Relaxed structures: CaCo2B2N

Films of CaCo2B2N with (100) faces were cut to different thicknesses. Each has the bulk's composition, and bare surfaces. Indices refer to the conventional cell of the ordered crystal (I4/mmm). The in-plane lattice was held at the bulk's, and all atoms relaxed.

CaCo2B2N (I4/mmm), spin-polarized, relaxed in r2SCAN+rVV10:
{"group": "I4/mmm", "cell": {"a": 3.435, "c": 10.399}, "sites": [["B", "4e", 0, 0, 0.3616], ["Ca", "2a", 0, 0, 0], ["Co", "4d", 0, 0.5, 0.25], ["N", "2b", 0, 0, 0.5]]}

The (100) surface of CaCo2B2N (I4/mmm), 3.4 Å film, spin-polarized, relaxed in r2SCAN:
12
Lattice="10.4093 0 0 0 3.4449 0 0 0 14.7156" pbc="T T F"
N 0 1.722 6.35
B 1.354 1.722 6.513
Ca 5.205 1.722 6.545
B 9.056 1.722 6.513
Co 2.536 0 6.618
Co 7.873 0 6.618
Co 2.669 1.722 8.098
Co 7.741 1.722 8.098
Ca 0 0 8.17
B 3.851 0 8.202
B 6.558 0 8.202
N 5.205 0 8.365

The (100) surface of CaCo2B2N (I4/mmm), 3.4 Å film, spin-polarized, relaxed in PBEsol:
12
Lattice="10.3212 0 0 0 3.4312 0 0 0 14.7156" pbc="T T F"
N 0 1.716 6.481
Ca 5.161 1.716 6.516
Co 2.506 0 6.602
Co 7.815 0 6.602
B 1.38 1.716 6.584
B 8.941 1.716 6.584
B 3.78 0 8.131
B 6.541 0 8.131
Co 2.654 1.716 8.114
Co 7.667 1.716 8.114
Ca 0 0 8.2
N 5.161 0 8.235

The (100) surface of CaCo2B2N (I4/mmm), 3.4 Å film, spin-polarized, relaxed in r2SCAN+rVV10:
12
Lattice="10.3989 0 0 0 3.4349 0 0 0 14.7156" pbc="T T F"
N 0 1.717 6.346
B 1.354 1.717 6.508
Ca 5.199 1.717 6.546
B 9.045 1.717 6.508
Co 2.538 0 6.615
Co 7.861 0 6.615
Co 2.662 1.717 8.101
Co 7.737 1.717 8.101
Ca 0 0 8.17
B 3.846 0 8.207
B 6.553 0 8.207
N 5.199 0 8.37

The (100) surface of CaCo2B2N (I4/mmm), 5.1 Å film, spin-polarized, relaxed in r2SCAN:
18
Lattice="10.4093 0 0 0 3.4449 0 0 0 16.4312" pbc="T T F"
N 0 1.722 6.397
Ca 5.205 1.722 6.486
Co 2.497 0 6.58
Co 7.913 0 6.58
B 1.356 1.722 6.593
B 9.054 1.722 6.593
Ca 0 0 8.216
B 3.785 0 8.216
N 5.205 0 8.216
B 6.625 0 8.216
Co 2.611 1.722 8.216
Co 7.798 1.722 8.216
B 1.356 1.722 9.838
B 9.054 1.722 9.838
Co 2.497 0 9.852
Co 7.913 0 9.852
Ca 5.205 1.722 9.945
N 0 1.722 10.035

The (100) surface of CaCo2B2N (I4/mmm), 5.1 Å film, spin-polarized, relaxed in PBEsol:
18
Lattice="10.3212 0 0 0 3.4312 0 0 0 16.4312" pbc="T T F"
N 0 1.716 6.426
Ca 5.161 1.716 6.501
Co 2.513 0 6.572
Co 7.808 0 6.572
B 1.375 1.716 6.615
B 8.946 1.716 6.615
Ca 0 0 8.216
B 3.699 0 8.216
N 5.161 0 8.216
B 6.622 0 8.216
Co 2.561 1.716 8.216
Co 7.761 1.716 8.216
B 1.375 1.716 9.817
B 8.946 1.716 9.817
Co 2.513 0 9.859
Co 7.808 0 9.859
Ca 5.161 1.716 9.931
N 0 1.716 10.005

The (100) surface of CaCo2B2N (I4/mmm), 5.1 Å film, spin-polarized, relaxed in r2SCAN+rVV10:
18
Lattice="10.3989 0 0 0 3.4349 0 0 0 16.4312" pbc="T T F"
N 0 1.717 6.397
Ca 5.199 1.717 6.485
Co 2.497 0 6.578
Co 7.902 0 6.578
B 1.356 1.717 6.592
B 9.043 1.717 6.592
Ca 0 0 8.216
B 3.78 0 8.216
N 5.199 0 8.216
B 6.619 0 8.216
Co 2.607 1.717 8.216
Co 7.791 1.717 8.216
B 1.356 1.717 9.84
B 9.043 1.717 9.84
Co 2.497 0 9.853
Co 7.902 0 9.853
Ca 5.199 1.717 9.946
N 0 1.717 10.034

The (100) surface of CaCo2B2N (I4/mmm), 6.9 Å film, spin-polarized, relaxed in r2SCAN:
24
Lattice="10.4093 0 0 0 3.4449 0 0 0 18.1468" pbc="T T F"
N 0 1.722 6.352
Ca 5.205 1.722 6.499
Co 2.505 0 6.601
Co 7.905 0 6.601
B 1.352 1.722 6.568
B 9.058 1.722 6.568
Ca 0 0 8.179
N 5.205 0 8.203
Co 2.596 1.722 8.173
Co 7.813 1.722 8.173
B 3.787 0 8.293
B 6.622 0 8.293
N 0 1.722 9.944
B 1.417 1.722 9.854
B 8.992 1.722 9.854
Co 2.609 0 9.974
Co 7.801 0 9.974
Ca 5.205 1.722 9.968
Co 2.7 1.722 11.546
Co 7.709 1.722 11.546
Ca 0 0 11.648
B 3.853 0 11.579
B 6.556 0 11.579
N 5.205 0 11.795

The (100) surface of CaCo2B2N (I4/mmm), 6.9 Å film, spin-polarized, relaxed in PBEsol:
24
Lattice="10.3212 0 0 0 3.4312 0 0 0 18.1468" pbc="T T F"
N 0 1.716 6.447
Ca 5.161 1.716 6.448
Co 2.479 0 6.575
Co 7.842 0 6.575
B 1.373 1.716 6.644
B 8.949 1.716 6.644
N 5.161 0 8.114
B 3.707 0 8.171
B 6.614 0 8.171
Co 2.559 1.716 8.227
Co 7.762 1.716 8.227
Ca 0 0 8.254
Co 2.602 0 9.919
Co 7.719 0 9.919
Ca 5.161 1.716 9.893
N 0 1.716 10.033
B 1.454 1.716 9.976
B 8.868 1.716 9.976
B 3.788 0 11.503
B 6.533 0 11.503
Co 2.682 1.716 11.572
Co 7.64 1.716 11.572
Ca 0 0 11.698
N 5.161 0 11.7

The (100) surface of CaCo2B2N (I4/mmm), 6.9 Å film, spin-polarized, relaxed in r2SCAN+rVV10:
24
Lattice="10.3989 0 0 0 3.4349 0 0 0 18.1468" pbc="T T F"
N 0 1.717 6.354
Ca 5.199 1.717 6.498
Co 2.505 0 6.6
Co 7.894 0 6.6
B 1.352 1.717 6.568
B 9.047 1.717 6.568
Ca 0 0 8.181
N 5.199 0 8.204
Co 2.593 1.717 8.175
Co 7.805 1.717 8.175
B 3.783 0 8.294
B 6.616 0 8.294
N 0 1.717 9.943
B 1.417 1.717 9.853
B 8.982 1.717 9.853
Co 2.606 0 9.972
Co 7.793 0 9.972
Ca 5.199 1.717 9.965
Co 2.694 1.717 11.546
Co 7.705 1.717 11.546
Ca 0 0 11.649
B 3.847 0 11.579
B 6.551 0 11.579
N 5.199 0 11.792
